Relaxed structures: Fm-3m Ar(111) on R-3 CaPtF6(01-12)

10 cells of Ar(111) on 4 of CaPtF6(01-12), with [01-1] along [20-2-1]; the film is strained by +5.0% and −3.9% in the plane and −0.2% along its normal. The learned potential PET-MAD placed the film on the substrate, for up to three pairs of terminations. DFT then relaxed up to 6 Å on each side of the interface, with the rest of the substrate held and the rest of the film rigid, and the same atoms of each slab alone.

The interface (Ar70Ca20F120Pt20), relaxed in r2SCAN+rVV10:
230
Lattice="5.0675 5.7775 0 -10.1351 11.555 0 0 0 53.76" pbc="T T F"
F -1.604 5.995 6.846
F 3.464 5.995 6.846
F -6.671 11.773 6.846
F -1.604 11.773 6.846
F -3.183 3.914 7.864
F 1.885 3.914 7.864
F -4.002 6.587 7.915
F 1.065 6.587 7.915
F -8.251 9.692 7.864
F -3.183 9.692 7.864
F -9.07 12.364 7.915
F -4.002 12.364 7.915
Pt -2.443 5.602 8.511
Pt 2.625 5.602 8.511
Pt -7.51 11.379 8.511
Pt -2.443 11.379 8.511
Ca 0.141 2.684 8.639
Ca -4.927 8.461 8.639
Ca 0.141 8.461 8.639
Ca -4.927 14.239 8.639
F -0.885 4.605 9.093
F -5.953 10.383 9.093
F -0.885 10.383 9.093
F -5.953 16.16 9.093
F -1.72 7.287 9.154
F 3.348 7.287 9.154
F -6.787 13.065 9.154
F -1.72 13.065 9.154
F -3.285 5.184 10.25
F 1.782 5.184 10.25
F -8.353 10.961 10.25
F -3.285 10.961 10.25
F 0.885 2.327 10.672
F -4.182 8.105 10.672
F 0.885 8.105 10.672
F -4.182 13.882 10.672
F -1.546 2.965 11.705
F -0.709 6.08 11.745
F 4.359 6.08 11.745
F -6.614 8.743 11.705
F -1.546 8.743 11.705
F -5.777 11.858 11.745
F -0.709 11.858 11.745
F -6.614 14.52 11.705
Pt 0 1.999 12.371
Ca -2.534 4.888 12.371
Ca 2.534 4.888 12.371
Pt -5.067 7.776 12.371
Pt 0 7.776 12.371
Ca -7.601 10.665 12.371
Ca -2.534 10.665 12.371
Pt -5.068 13.554 12.371
F 0.708 3.704 12.99
F -3.504 6.822 13.031
F 1.564 6.822 13.031
F -4.359 9.482 12.99
F 0.708 9.482 12.99
F -8.571 12.599 13.031
F -3.504 12.599 13.031
F -4.359 15.259 12.99
F -0.856 1.666 14.089
F -5.923 7.443 14.089
F -0.856 7.443 14.089
F -5.923 13.22 14.089
F -1.678 4.555 14.439
F 3.389 4.555 14.439
F -6.746 10.332 14.439
F -1.678 10.332 14.439
F 1.825 2.516 15.537
F -4.098 5.176 15.496
F 0.97 5.176 15.496
F -3.242 8.294 15.537
F 1.825 8.294 15.537
F -9.165 10.954 15.496
F -4.098 10.954 15.496
F -3.242 14.071 15.537
Ca 0 1.333 16.156
Pt -2.534 4.221 16.156
Pt 2.534 4.221 16.156
Ca -5.068 7.11 16.156
Ca 0 7.11 16.156
Pt -7.601 9.999 16.156
Pt -2.534 9.999 16.156
Ca -5.067 12.888 16.156
F -0.97 3.267 16.815
F -1.825 5.926 16.774
F 3.242 5.926 16.774
F -6.037 9.044 16.815
F -0.97 9.044 16.815
F -6.893 11.704 16.774
F -1.825 11.704 16.774
F -6.037 14.822 16.815
F -3.39 3.888 17.873
F 1.678 3.888 17.873
F -8.457 9.665 17.873
F -3.39 9.665 17.873
F 0.856 1 18.223
F -4.212 6.777 18.223
F 0.856 6.777 18.223
F -4.212 12.555 18.223
F -0.708 4.739 19.321
F -1.564 7.398 19.281
F 3.504 7.398 19.281
F -5.776 10.516 19.321
F -0.708 10.516 19.321
F -6.631 13.176 19.281
F -1.564 13.176 19.281
F -5.776 16.294 19.321
Pt -0.005 0.664 19.925
Pt -5.072 6.441 19.926
Pt -0.005 6.442 19.926
Pt -5.073 12.219 19.926
Ca -2.525 3.549 19.958
Ca 2.542 3.549 19.959
Ca -7.593 9.326 19.959
Ca -2.524 9.325 19.962
F 0.701 2.362 20.541
F -4.365 8.138 20.543
F 0.7 8.14 20.541
F -4.366 13.916 20.541
F -3.523 5.482 20.581
F 1.547 5.483 20.578
F -8.59 11.259 20.582
F -3.525 11.257 20.584
F -0.875 6.114 21.632
F 4.194 6.112 21.631
F -5.942 11.887 21.632
F -0.874 11.888 21.632
F -1.776 3.266 22.057
F -6.839 9.021 22.055
F -1.789 9.033 22.068
F -6.84 14.81 22.056
F 1.704 6.929 23.129
F -8.422 12.71 23.15
F 0.883 3.84 23.202
F -3.365 6.928 23.16
F -4.197 9.611 23.223
F 0.874 9.613 23.212
F -3.354 12.706 23.154
F -4.183 15.389 23.188
Ca -0.14 5.749 23.69
Ca 4.938 5.745 23.683
Ca -5.205 11.531 23.687
Ca -0.147 11.525 23.691
Pt 2.441 2.841 23.792
Pt -2.636 8.612 23.805
Pt 2.435 8.607 23.786
Pt -2.629 14.394 23.79
F -1.072 1.844 24.372
F -1.887 4.509 24.449
F 3.183 4.525 24.443
F -6.143 7.63 24.399
F -1.076 7.625 24.393
F -6.963 10.307 24.433
F -6.136 13.409 24.392
F -1.894 10.296 24.456
F 1.587 8.182 25.437
F -3.484 14.015 25.447
F 1.593 2.448 25.45
F -3.476 8.211 25.466
Ar 2.636 5.587 28.174
Ar -0.915 6.162 28.216
Ar -1.909 9.596 28.197
Ar -9.004 10.741 28.237
Ar -6.452 13.676 28.212
Ar 0.091 2.681 28.304
Ar -4.453 6.739 28.276
Ar -5.466 10.192 28.265
Ar -2.939 13.039 28.432
Ar 1.627 9.078 28.453
Ar 2.022 3.513 31.32
Ar -2.526 7.565 31.345
Ar -7.101 11.614 31.343
Ar -0.515 0.621 31.351
Ar -1.513 4.111 31.389
Ar 0.998 6.975 31.368
Ar -6.075 8.164 31.388
Ar -0.025 10.456 31.374
Ar -3.568 11.007 31.38
Ar -4.576 14.494 31.364
Ar 0.084 2.66 34.352
Ar 2.618 5.549 34.352
Ar -0.929 6.126 34.352
Ar -4.477 6.704 34.352
Ar 1.604 9.015 34.352
Ar -1.943 9.593 34.352
Ar -5.49 10.171 34.352
Ar -9.037 10.748 34.352
Ar -2.956 13.059 34.352
Ar -6.504 13.637 34.352
Ar -0.423 0.541 37.334
Ar 2.111 3.43 37.334
Ar -1.436 4.008 37.334
Ar 1.098 6.897 37.334
Ar -2.45 7.474 37.334
Ar -5.997 8.052 37.334
Ar 0.084 10.363 37.334
Ar -3.463 10.941 37.334
Ar -7.01 11.519 37.334
Ar -4.477 14.407 37.334
Ar 0.591 4.778 40.317
Ar -2.956 5.356 40.317
Ar 3.125 7.667 40.317
Ar -0.423 8.245 40.317
Ar -3.97 8.822 40.317
Ar -7.517 9.4 40.317
Ar -1.436 11.711 40.317
Ar -4.983 12.289 40.317
Ar -8.531 12.867 40.317
Ar -5.997 15.755 40.317
Ar 0.046 2.759 43.439
Ar 2.579 5.647 43.439
Ar -0.968 6.225 43.439
Ar -4.515 6.803 43.439
Ar 1.566 9.114 43.439
Ar -1.981 9.691 43.439
Ar -5.529 10.269 43.439
Ar -9.076 10.847 43.439
Ar -2.995 13.158 43.439
Ar -6.542 13.736 43.439
Ar -0.44 0.612 46.524
Ar 2.094 3.5 46.524
Ar -1.453 4.078 46.524
Ar 1.08 6.967 46.524
Ar -2.467 7.545 46.524
Ar -6.014 8.122 46.524
Ar 0.067 10.433 46.524
Ar -3.48 11.011 46.524
Ar -7.028 11.589 46.524
Ar -4.494 14.478 46.524

The strained slab of Fm-3m Ar(111) alone (Ar70), relaxed in r2SCAN+rVV10:
70
Lattice="5.0675 5.7775 0 -10.1351 11.555 0 0 0 32" pbc="T T F"
Ar -0.101 2.75 6.82
Ar 2.426 5.644 6.814
Ar -1.12 6.208 6.805
Ar -4.663 6.805 6.806
Ar 1.423 9.11 6.809
Ar -2.127 9.683 6.795
Ar -5.673 10.26 6.803
Ar -9.215 10.835 6.807
Ar -3.137 13.137 6.816
Ar -6.681 13.743 6.809
Ar 1.952 3.466 9.867
Ar -1.587 4.05 9.87
Ar 4.481 6.373 9.868
Ar 0.95 6.943 9.868
Ar -2.606 7.529 9.877
Ar -6.16 8.101 9.882
Ar -0.07 10.428 9.862
Ar -3.621 10.992 9.879
Ar -7.165 11.567 9.86
Ar -4.637 14.461 9.868
Ar -0.439 2.408 13.033
Ar 2.095 5.297 13.033
Ar -1.453 5.875 13.033
Ar -5 6.452 13.033
Ar 1.081 8.764 13.033
Ar -2.466 9.341 13.033
Ar -6.013 9.919 13.033
Ar -3.48 12.808 13.033
Ar -7.027 13.386 13.033
Ar -4.493 16.274 13.033
Ar 1.588 3.179 16.015
Ar -1.959 3.756 16.015
Ar 4.122 6.067 16.015
Ar 0.574 6.645 16.015
Ar -2.973 7.223 16.015
Ar -6.52 7.801 16.015
Ar -0.439 10.111 16.015
Ar -3.986 10.689 16.015
Ar -7.534 11.267 16.015
Ar -5 14.156 16.015
Ar 0.068 4.527 18.998
Ar -3.48 5.104 18.998
Ar 2.601 7.415 18.998
Ar -0.946 7.993 18.998
Ar -4.493 8.571 18.998
Ar -1.959 11.46 18.998
Ar -5.507 12.037 18.998
Ar -9.054 12.615 18.998
Ar -2.973 14.926 18.998
Ar -6.52 15.504 18.998
Ar -0.477 2.507 22.12
Ar 2.056 5.396 22.12
Ar -1.491 5.973 22.12
Ar -5.038 6.551 22.12
Ar 1.043 8.862 22.12
Ar -2.505 9.44 22.12
Ar -6.052 10.018 22.12
Ar -3.518 12.906 22.12
Ar -7.065 13.484 22.12
Ar -4.532 16.373 22.12
Ar 1.571 3.249 25.205
Ar -1.977 3.826 25.205
Ar 4.104 6.137 25.205
Ar 0.557 6.715 25.205
Ar -2.99 7.293 25.205
Ar -6.537 7.871 25.205
Ar -0.456 10.182 25.205
Ar -4.004 10.759 25.205
Ar -7.551 11.337 25.205
Ar -5.017 14.226 25.205
